Relaxed structures: P42/mnm MoO2(100) on R-3m GeSb2Te4(0001)

7 cells of MoO2(100) on 6 of GeSb2Te4(0001), with [012] along [10-10]; the film is strained by +3.1% and −1.7% in the plane and −0.5% along its normal. The learned potential PET-MAD placed the film on the substrate, for up to three pairs of terminations. DFT then relaxed up to 6 Å on each side of the interface, with the rest of the substrate held and the rest of the film rigid, and the same atoms of each slab alone.

The interface (12 Ge, 35 Mo, 70 O, 24 Sb and 48 Te atoms), relaxed in r2SCAN+rVV10:
189
Lattice="0 7.3783 0 -12.7795 0 0 0 0 53.76" pbc="T T F"
Te -12.777 2.46 6.995
Te -8.518 2.46 6.995
Te -4.258 2.46 6.995
Te -10.648 6.149 6.995
Te -6.388 6.149 6.995
Te -2.128 6.149 6.995
Sb -10.644 1.232 8.694
Sb -6.384 1.232 8.694
Sb -2.124 1.232 8.694
Sb -12.774 4.921 8.694
Sb -8.514 4.921 8.694
Sb -4.254 4.921 8.694
Te -12.778 0.002 10.704
Te -8.518 0.002 10.704
Te -4.258 0.002 10.704
Te -10.648 3.692 10.704
Te -6.388 3.692 10.704
Te -2.129 3.692 10.704
Ge -8.52 2.459 12.36
Ge -4.26 2.459 12.36
Ge 0 2.459 12.36
Ge -10.65 6.149 12.36
Ge -6.39 6.149 12.36
Ge -2.13 6.149 12.36
Te -10.65 1.23 14.049
Te -6.39 1.23 14.049
Te -2.13 1.23 14.049
Te -8.52 4.919 14.049
Te -4.26 4.919 14.049
Te 0 4.919 14.049
Sb -8.52 0 16.058
Sb -4.26 0 16.058
Sb 0 0 16.058
Sb -10.65 3.689 16.058
Sb -6.39 3.689 16.058
Sb -2.13 3.689 16.058
Te -8.52 2.459 17.758
Te -4.26 2.459 17.758
Te 0 2.459 17.758
Te -10.65 6.149 17.758
Te -6.39 6.149 17.758
Te -2.13 6.149 17.758
Te -10.65 1.23 20.713
Te -6.39 1.23 20.713
Te -2.13 1.23 20.713
Te -8.52 4.919 20.713
Te -4.26 4.919 20.713
Te 0 4.919 20.713
Sb -8.52 0 22.413
Sb -4.26 0 22.413
Sb 0 0 22.413
Sb -10.65 3.689 22.413
Sb -6.39 3.689 22.413
Sb -2.13 3.689 22.413
Te -8.52 2.459 24.422
Te -4.26 2.459 24.422
Te 0 2.459 24.422
Te -10.65 6.149 24.422
Te -6.39 6.149 24.422
Te -2.13 6.149 24.422
Ge -10.65 1.23 26.111
Ge -6.39 1.23 26.111
Ge -2.13 1.23 26.111
Ge -8.52 4.919 26.111
Ge -4.26 4.919 26.111
Ge 0 4.919 26.111
Te -0.003 7.372 27.75
Te -8.503 0.028 27.799
Te -4.282 0.012 27.778
Te -10.626 3.711 27.768
Te -6.382 3.716 27.798
Te -2.154 3.694 27.753
Sb -0.01 2.458 29.743
Sb -8.521 2.49 29.831
Sb -4.253 2.481 29.825
Sb -10.647 6.155 29.8
Sb -2.13 6.154 29.768
Sb -6.382 6.179 29.861
Te -0.017 4.905 31.412
Te -2.077 1.234 31.462
Te -10.691 1.291 31.453
Te -6.389 1.284 31.545
Te -4.225 4.929 31.521
Te -8.555 4.974 31.534
O -5.073 6.583 34.217
O -10.435 0.083 34.346
O -8.66 2.348 34.264
O -1.397 3.36 34.265
O -12.232 5.487 34.334
O -3.068 1.203 34.39
O -6.697 4.252 34.419
Mo -9.839 1.487 35.548
Mo -4.41 0.426 35.571
Mo -2.45 2.535 35.647
Mo -8.013 3.513 35.649
Mo -0.721 4.658 35.557
Mo -6.133 5.715 35.561
Mo -11.617 6.711 35.689
O -6.25 0.18 36.288
O -11.668 1.235 36.292
O -4.314 2.295 36.321
O -9.894 3.339 36.271
O -2.559 4.407 36.278
O -7.97 5.418 36.301
O -0.73 6.504 36.295
O -8.904 0.67 36.9
O -6.981 2.703 36.939
O -12.561 3.832 36.9
O -5.209 4.869 36.893
O -3.428 6.987 36.877
O -1.497 1.64 36.955
O -10.61 5.846 36.978
Mo -7.19 0.841 37.978
Mo -12.47 2.113 37.974
Mo -5.193 3.12 37.975
Mo -10.847 3.991 37.975
Mo -3.41 5.201 37.974
Mo -8.808 6.328 37.97
Mo -1.708 7.172 37.967
O -12.692 0.248 38.888
O -5.375 1.306 38.895
O -9.032 4.468 38.881
O -10.784 2.3 38.977
O -3.501 3.401 38.958
O -1.685 5.471 38.965
O -7.127 6.522 38.978
O -2.625 0.739 39.357
O -8.086 1.791 39.384
O -0.765 2.87 39.377
O -6.25 3.915 39.358
O -11.743 4.951 39.376
O -4.425 6.027 39.376
O -9.895 7.085 39.372
Mo -4.33 0.403 40.4
Mo -9.807 1.457 40.4
Mo -2.504 2.511 40.4
Mo -7.981 3.565 40.4
Mo -0.678 4.619 40.4
Mo -6.155 5.673 40.4
Mo -11.632 6.727 40.4
O -6.033 0.025 41.46
O -11.51 1.079 41.46
O -4.207 2.133 41.46
O -9.684 3.187 41.46
O -2.382 4.241 41.46
O -7.859 5.295 41.46
O -0.556 6.349 41.46
O -8.779 0.558 41.827
O -1.476 1.612 41.827
O -6.953 2.666 41.827
O -12.43 3.72 41.827
O -5.127 4.774 41.827
O -10.604 5.828 41.827
O -3.302 6.882 41.827
Mo -7.057 0.915 42.806
Mo -12.534 1.969 42.806
Mo -5.231 3.023 42.806
Mo -10.708 4.077 42.806
Mo -3.406 5.131 42.806
Mo -8.883 6.185 42.806
Mo -1.58 7.239 42.806
O -12.657 0.229 43.934
O -5.354 1.284 43.934
O -10.831 2.338 43.934
O -3.529 3.392 43.934
O -9.006 4.446 43.934
O -1.703 5.5 43.934
O -7.18 6.554 43.934
O -2.558 0.707 44.374
O -8.035 1.761 44.374
O -0.732 2.815 44.374
O -6.209 3.869 44.374
O -11.686 4.923 44.374
O -4.383 5.977 44.374
O -9.86 7.031 44.374
Mo -4.344 0.407 45.217
Mo -9.821 1.461 45.217
Mo -2.518 2.515 45.217
Mo -7.995 3.57 45.217
Mo -0.693 4.623 45.217
Mo -6.17 5.678 45.217
Mo -11.647 6.732 45.217
O -10.899 0.546 46.511
O -3.597 1.601 46.511
O -9.073 2.655 46.511
O -1.771 3.709 46.511
O -7.248 4.763 46.511
O -12.725 5.817 46.511
O -5.422 6.871 46.511

The strained slab of P42/mnm MoO2(100) alone (35 Mo and 70 O atoms), relaxed in r2SCAN+rVV10:
105
Lattice="0 7.3783 0 -12.7795 0 0 0 0 25.6" pbc="T T F"
O -10.685 0.341 6.648
O -7.082 4.569 6.642
O -3.414 1.324 6.695
O -8.708 2.397 6.74
O -1.499 3.575 6.677
O -4.571 6.156 7.125
O -11.868 5.073 7.168
Mo -6.201 5.561 7.885
Mo -9.862 1.533 8.032
Mo -2.574 2.565 8.014
Mo -0.698 4.507 8.042
Mo -11.501 6.758 7.969
Mo -4.212 0.413 8.078
Mo -8 3.55 8.1
O -6.101 0.071 8.719
O -0.584 6.421 8.727
O -11.644 1.201 8.845
O -7.993 5.384 8.847
O -4.301 2.261 8.901
O -9.777 3.316 8.916
O -2.539 4.327 8.891
O -8.829 0.633 9.269
O -1.544 1.668 9.282
O -6.941 2.64 9.367
O -12.501 3.708 9.444
O -5.28 4.854 9.373
O -10.6 5.95 9.418
O -3.258 6.926 9.44
Mo -1.494 0 10.408
Mo -7.164 0.829 10.387
Mo -12.662 1.898 10.423
Mo -5.191 3.179 10.447
Mo -3.565 5.077 10.432
Mo -8.844 6.304 10.421
Mo -10.743 4.173 10.454
O -12.614 0.196 11.449
O -5.396 1.323 11.357
O -10.869 2.371 11.395
O -9.02 4.472 11.421
O -1.743 5.543 11.353
O -7.133 6.532 11.441
O -3.511 3.397 11.472
O -2.586 0.782 11.819
O -8.105 1.793 11.791
O -0.797 2.863 11.843
O -11.755 4.991 11.835
O -4.453 6.035 11.845
O -9.899 7.105 11.839
O -6.262 3.931 11.856
Mo -4.336 0.418 12.857
Mo -9.812 1.472 12.857
Mo -2.51 2.526 12.857
Mo -7.987 3.58 12.857
Mo -0.684 4.634 12.857
Mo -6.161 5.688 12.857
Mo -11.638 6.742 12.857
O -6.039 0.039 13.918
O -11.516 1.093 13.918
O -4.213 2.147 13.918
O -9.69 3.201 13.918
O -2.388 4.255 13.918
O -7.865 5.309 13.918
O -0.562 6.363 13.918
O -8.784 0.572 14.285
O -1.482 1.626 14.285
O -6.959 2.68 14.285
O -12.436 3.734 14.285
O -5.133 4.788 14.285
O -10.61 5.843 14.285
O -3.307 6.897 14.285
Mo -7.063 0.929 15.264
Mo -12.54 1.983 15.264
Mo -5.237 3.038 15.264
Mo -10.714 4.091 15.264
Mo -3.412 5.146 15.264
Mo -8.889 6.2 15.264
Mo -1.586 7.254 15.264
O -12.663 0.244 16.392
O -5.36 1.298 16.392
O -10.837 2.352 16.392
O -3.535 3.406 16.392
O -9.012 4.46 16.392
O -1.709 5.514 16.392
O -7.186 6.568 16.392
O -2.564 0.722 16.832
O -8.04 1.776 16.832
O -0.738 2.83 16.832
O -6.215 3.884 16.832
O -11.692 4.938 16.832
O -4.389 5.992 16.832
O -9.866 7.046 16.832
Mo -4.35 0.422 17.675
Mo -9.827 1.476 17.675
Mo -2.524 2.53 17.675
Mo -8.001 3.584 17.675
Mo -0.699 4.638 17.675
Mo -6.176 5.692 17.675
Mo -11.653 6.746 17.675
O -10.905 0.561 18.968
O -3.603 1.615 18.968
O -9.079 2.669 18.968
O -1.777 3.723 18.968
O -7.254 4.777 18.968
O -12.731 5.831 18.968
O -5.428 6.885 18.968
